Relaxed structures from a DFT study of the etch step CCl4(g) → CCl3 (on 1 Ge) + Cl (on 1 Ge) (CCl4 breaking its C-Cl bond) on bare Ge(100), with buckled dimers (p(2×2))

They can include metastable forms and reference structures, such as a clean host or a free molecule. Learned potentials proposed many of the starting structures, and made any amorphous part.

A slab (CCl4Ge56H16), relaxed in r2SCAN+rVV10 with the first 32 atoms held:
77
Lattice="11.3135 0 0 0 11.3135 0 0 0 27.5" pbc="T T F"
H 3.683 0.842 6.007
H 9.322 0.855 6
H 4.815 1.974 6.007
H 10.459 1.992 6
H 0.855 3.665 6
H 6.498 3.683 6.007
H 1.992 4.802 6
H 7.63 4.815 6.007
H 3.665 6.511 6
H 9.34 6.498 6.007
H 4.802 7.649 6
H 10.472 7.63 6.007
H 0.842 9.34 6.007
H 6.511 9.322 6
H 1.974 10.472 6.007
H 7.649 10.459 6
Ge 2.828 0 6.938
Ge 8.485 0 6.938
Ge 0 2.828 6.938
Ge 5.657 2.828 6.938
Ge 2.828 5.657 6.938
Ge 8.485 5.657 6.938
Ge 0 8.485 6.938
Ge 5.657 8.485 6.938
Ge 1.414 1.414 8.352
Ge 7.071 1.414 8.352
Ge 4.243 4.243 8.352
Ge 9.899 4.243 8.352
Ge 1.414 7.071 8.352
Ge 7.071 7.071 8.352
Ge 4.243 9.899 8.352
Ge 9.899 9.899 8.352
Ge 11.306 0.006 9.761
Ge 8.53 2.782 9.757
Ge 2.784 2.872 9.76
Ge 0.008 5.649 9.76
Ge 5.65 5.667 9.759
Ge 2.874 8.441 9.758
Ge 8.438 8.532 9.76
Ge 5.663 11.307 9.762
Ge 4.22 1.439 11.085
Ge 7.094 4.221 11.075
Ge 9.879 7.098 11.078
Ge 1.444 9.88 11.081
Ge 9.917 1.387 11.259
Ge 1.391 4.263 11.261
Ge 4.265 7.052 11.26
Ge 7.046 9.921 11.266
Ge 5.67 2.827 12.462
Ge 8.489 5.655 12.461
Ge 0.004 8.489 12.465
Ge 2.84 11.305 12.474
Ge 8.48 0 12.724
Ge 11.312 2.819 12.712
Ge 2.833 5.655 12.713
Ge 5.652 8.488 12.726
Ge 1.559 1.434 14.049
Ge 4.211 4.086 14.046
Ge 7.212 7.086 14.048
Ge 7.094 1.571 14.053
Ge 9.74 4.191 14.051
Ge 1.455 7.223 14.053
Ge 9.87 9.749 14.055
Ge 4.084 9.865 14.074
Ge 6.348 4.949 14.84
Ge 10.639 6.319 14.823
Ge 0.693 10.612 14.849
Ge 4.974 0.681 14.897
Ge 8.946 8.006 15.618
Ge 3.241 2.405 15.656
Ge 8.039 3.258 15.675
Ge 2.383 8.92 15.681
Cl 7.471 10.04 17.542
Cl 5.338 0.74 17.729
C 6.675 11.207 18.632
Cl 7.833 1.102 19.178
Cl 5.965 10.365 20.008

A slab (CCl4Ge56H16), relaxed in r2SCAN+rVV10 with the first 32 atoms held:
77
Lattice="11.3135 0 0 0 11.3135 0 0 0 27.5" pbc="T T F"
H 3.683 0.842 6.007
H 9.322 0.855 6
H 4.815 1.974 6.007
H 10.459 1.992 6
H 0.855 3.665 6
H 6.498 3.683 6.007
H 1.992 4.802 6
H 7.63 4.815 6.007
H 3.665 6.511 6
H 9.34 6.498 6.007
H 4.802 7.649 6
H 10.472 7.63 6.007
H 0.842 9.34 6.007
H 6.511 9.322 6
H 1.974 10.472 6.007
H 7.649 10.459 6
Ge 2.828 0 6.938
Ge 8.485 0 6.938
Ge 0 2.828 6.938
Ge 5.657 2.828 6.938
Ge 2.828 5.657 6.938
Ge 8.485 5.657 6.938
Ge 0 8.485 6.938
Ge 5.657 8.485 6.938
Ge 1.414 1.414 8.352
Ge 7.071 1.414 8.352
Ge 4.243 4.243 8.352
Ge 9.899 4.243 8.352
Ge 1.414 7.071 8.352
Ge 7.071 7.071 8.352
Ge 4.243 9.899 8.352
Ge 9.899 9.899 8.352
Ge 11.305 0.008 9.762
Ge 8.529 2.78 9.756
Ge 2.784 2.874 9.762
Ge 0.011 5.65 9.758
Ge 5.648 5.664 9.76
Ge 2.873 8.439 9.758
Ge 8.44 8.531 9.761
Ge 5.664 11.307 9.761
Ge 4.227 1.444 11.085
Ge 7.099 4.22 11.073
Ge 9.885 7.096 11.078
Ge 1.441 9.877 11.08
Ge 9.917 1.391 11.262
Ge 1.388 4.264 11.264
Ge 4.26 7.048 11.261
Ge 7.046 9.923 11.263
Ge 8.492 5.657 12.449
Ge 2.834 0.002 12.465
Ge 5.661 2.842 12.473
Ge 0.003 8.49 12.474
Ge 8.476 0.006 12.725
Ge 11.299 2.834 12.719
Ge 2.82 5.66 12.72
Ge 5.652 8.483 12.716
Ge 1.537 1.424 14.042
Ge 4.198 4.09 14.049
Ge 7.216 7.073 14.014
Ge 7.108 1.583 14.07
Ge 9.73 4.212 14.061
Ge 1.442 7.223 14.072
Ge 9.848 9.742 14.061
Ge 4.09 9.865 14.063
Ge 4.97 0.691 14.83
Ge 10.61 6.348 14.836
Ge 0.676 10.601 14.846
Ge 6.314 4.974 14.894
Ge 3.256 2.37 15.622
Ge 8.898 8.021 15.642
Ge 8.04 3.278 15.705
Ge 2.388 8.927 15.684
Cl 6.17 6.685 17.582
Cl 4.221 4.529 17.834
C 5.057 5.844 18.713
Cl 3.874 7.002 19.32
Cl 5.994 5.167 20.044

A slab (CCl4Ge56H16), relaxed in r2SCAN+rVV10 with the first 32 atoms held:
77
Lattice="11.3135 0 0 0 11.3135 0 0 0 27.5" pbc="T T F"
H 3.683 0.842 6.007
H 9.322 0.855 6
H 4.815 1.974 6.007
H 10.459 1.992 6
H 0.855 3.665 6
H 6.498 3.683 6.007
H 1.992 4.802 6
H 7.63 4.815 6.007
H 3.665 6.511 6
H 9.34 6.498 6.007
H 4.802 7.649 6
H 10.472 7.63 6.007
H 0.842 9.34 6.007
H 6.511 9.322 6
H 1.974 10.472 6.007
H 7.649 10.459 6
Ge 2.828 0 6.938
Ge 8.485 0 6.938
Ge 0 2.828 6.938
Ge 5.657 2.828 6.938
Ge 2.828 5.657 6.938
Ge 8.485 5.657 6.938
Ge 0 8.485 6.938
Ge 5.657 8.485 6.938
Ge 1.414 1.414 8.352
Ge 7.071 1.414 8.352
Ge 4.243 4.243 8.352
Ge 9.899 4.243 8.352
Ge 1.414 7.071 8.352
Ge 7.071 7.071 8.352
Ge 4.243 9.899 8.352
Ge 9.899 9.899 8.352
Ge 11.306 0.007 9.761
Ge 8.532 2.782 9.757
Ge 2.784 2.875 9.759
Ge 0.008 5.649 9.76
Ge 5.649 5.665 9.761
Ge 2.874 8.44 9.759
Ge 8.439 8.53 9.759
Ge 5.664 11.305 9.76
Ge 4.219 1.437 11.079
Ge 7.095 4.216 11.076
Ge 9.874 7.093 11.079
Ge 1.437 9.874 11.082
Ge 9.922 1.393 11.261
Ge 1.394 4.266 11.262
Ge 4.264 7.051 11.263
Ge 7.048 9.92 11.262
Ge 2.828 0.002 12.468
Ge 5.656 2.829 12.464
Ge 8.481 5.655 12.463
Ge 11.309 8.484 12.469
Ge 8.481 0.003 12.716
Ge 11.312 2.834 12.716
Ge 2.828 5.66 12.721
Ge 5.654 8.487 12.721
Ge 4.222 4.097 14.046
Ge 7.218 7.094 14.046
Ge 1.558 1.448 14.056
Ge 7.11 1.574 14.057
Ge 9.743 4.208 14.055
Ge 1.444 7.225 14.063
Ge 9.869 9.758 14.056
Ge 4.092 9.875 14.061
Ge 4.974 0.7 14.839
Ge 10.62 6.344 14.839
Ge 0.695 10.622 14.844
Ge 6.346 4.97 14.888
Ge 3.276 2.395 15.643
Ge 8.921 8.04 15.641
Ge 8.059 3.259 15.684
Ge 2.386 8.932 15.67
Cl 4.891 4.386 17.906
Cl 6.968 6.445 17.911
C 6.071 5.27 18.921
Cl 7.209 4.119 19.627
Cl 5.211 6.133 20.199

A slab (CCl4Ge56H18), relaxed in r2SCAN+rVV10 with the first 32 atoms held:
79
Lattice="11.3135 0 0 0 11.3135 0 0 0 27.5" pbc="T T F"
H 3.683 0.842 6.007
H 9.322 0.855 6
H 4.815 1.974 6.007
H 10.459 1.992 6
H 0.855 3.665 6
H 6.498 3.683 6.007
H 1.992 4.802 6
H 7.63 4.815 6.007
H 3.665 6.511 6
H 9.34 6.498 6.007
H 4.802 7.648 6
H 10.472 7.63 6.007
H 0.842 9.34 6.007
H 6.511 9.322 6
H 1.974 10.472 6.007
H 7.648 10.459 6
Ge 2.828 0 6.938
Ge 8.485 0 6.938
Ge 0 2.828 6.938
Ge 5.657 2.828 6.938
Ge 2.828 5.657 6.938
Ge 8.485 5.657 6.938
Ge 0 8.485 6.938
Ge 5.657 8.485 6.938
Ge 1.414 1.414 8.352
Ge 7.071 1.414 8.352
Ge 4.243 4.243 8.352
Ge 9.899 4.243 8.352
Ge 1.414 7.071 8.352
Ge 7.071 7.071 8.352
Ge 4.243 9.899 8.352
Ge 9.899 9.899 8.352
Ge 11.298 0.007 9.759
Ge 8.507 2.797 9.757
Ge 2.802 2.859 9.759
Ge 0.015 5.654 9.758
Ge 5.639 5.674 9.76
Ge 2.867 8.439 9.757
Ge 8.448 8.526 9.763
Ge 5.676 11.3 9.757
Ge 4.249 1.432 11.084
Ge 7.072 4.231 11.085
Ge 9.892 7.095 11.089
Ge 1.433 9.876 11.075
Ge 9.891 1.393 11.244
Ge 1.412 4.263 11.244
Ge 4.261 7.061 11.271
Ge 7.048 9.908 11.266
Ge 8.475 5.676 12.439
Ge 2.874 11.265 12.422
Ge 5.652 2.84 12.476
Ge 0.008 8.495 12.498
Ge 8.479 0 12.727
Ge 11.303 2.833 12.663
Ge 2.815 5.662 12.726
Ge 5.653 8.488 12.74
Ge 1.473 1.321 13.92
Ge 6.987 1.494 14.023
Ge 4.292 4.171 14.042
Ge 9.825 4.297 14.003
Ge 7.239 7.074 14.013
Ge 1.463 7.231 14.096
Ge 9.834 9.738 14.095
Ge 4.091 9.899 14.054
Ge 10.616 6.431 14.88
Ge 0.687 10.536 14.877
Ge 3.36 2.207 15.187
Ge 6.217 5.186 15.198
Ge 5.138 0.455 15.254
Ge 7.947 3.37 15.281
Ge 8.854 8.048 15.687
Ge 2.447 8.911 15.7
H 5.474 0.16 16.724
H 8.34 3.035 16.727
Cl 1.435 3.948 16.879
C 2.623 2.608 17.028
Cl 5.799 5.883 17.23
Cl 1.792 1.162 17.684
Cl 3.921 3.078 18.13

A slab (CCl4Ge56H16), relaxed in r2SCAN+rVV10 with the first 32 atoms held:
77
Lattice="11.3135 0 0 0 11.3135 0 0 0 27.5" pbc="T T F"
H 3.683 0.842 6.007
H 9.322 0.855 6
H 4.815 1.974 6.007
H 10.459 1.992 6
H 0.855 3.665 6
H 6.498 3.683 6.007
H 1.992 4.802 6
H 7.63 4.815 6.007
H 3.665 6.511 6
H 9.34 6.498 6.007
H 4.802 7.648 6
H 10.472 7.63 6.007
H 0.842 9.34 6.007
H 6.511 9.322 6
H 1.974 10.472 6.007
H 7.648 10.459 6
Ge 2.828 0 6.938
Ge 8.485 0 6.938
Ge 0 2.828 6.938
Ge 5.657 2.828 6.938
Ge 2.828 5.657 6.938
Ge 8.485 5.657 6.938
Ge 0 8.485 6.938
Ge 5.657 8.485 6.938
Ge 1.414 1.414 8.352
Ge 7.071 1.414 8.352
Ge 4.243 4.243 8.352
Ge 9.899 4.243 8.352
Ge 1.414 7.071 8.352
Ge 7.071 7.071 8.352
Ge 4.243 9.899 8.352
Ge 9.899 9.899 8.352
Ge 11.306 0.013 9.759
Ge 8.514 2.788 9.752
Ge 2.788 2.869 9.76
Ge 0.01 5.658 9.762
Ge 5.647 5.66 9.762
Ge 2.874 8.44 9.753
Ge 8.445 8.527 9.767
Ge 5.673 11.298 9.758
Ge 4.252 1.449 11.074
Ge 7.106 4.232 11.094
Ge 9.888 7.099 11.097
Ge 1.441 9.876 11.075
Ge 9.9 1.394 11.239
Ge 1.39 4.262 11.255
Ge 4.256 7.047 11.252
Ge 7.045 9.912 11.269
Ge 2.854 0.01 12.438
Ge 5.636 2.858 12.479
Ge 8.484 5.683 12.477
Ge 0.016 8.506 12.493
Ge 8.478 0.01 12.717
Ge 11.243 2.869 12.685
Ge 2.802 5.673 12.712
Ge 5.668 8.446 12.718
Ge 1.395 1.343 13.943
Ge 4.316 4.239 14.029
Ge 7.201 7.033 14.041
Ge 4.061 9.8 14.028
Ge 7.131 1.613 14.051
Ge 9.696 4.209 14.09
Ge 1.419 7.204 14.082
Ge 9.806 9.73 14.079
Ge 5.103 0.526 14.8
Ge 10.573 6.352 14.836
Ge 0.644 10.532 14.876
Ge 3.333 2.265 15.092
Ge 6.267 5.106 15.257
Ge 8.862 8.018 15.659
Ge 2.397 8.886 15.701
Ge 8.027 3.264 15.756
C 3.026 2.431 17.08
Cl 5.567 5.975 17.158
Cl 2.039 3.873 17.416
Cl 2.189 0.974 17.696
Cl 4.611 2.566 17.879
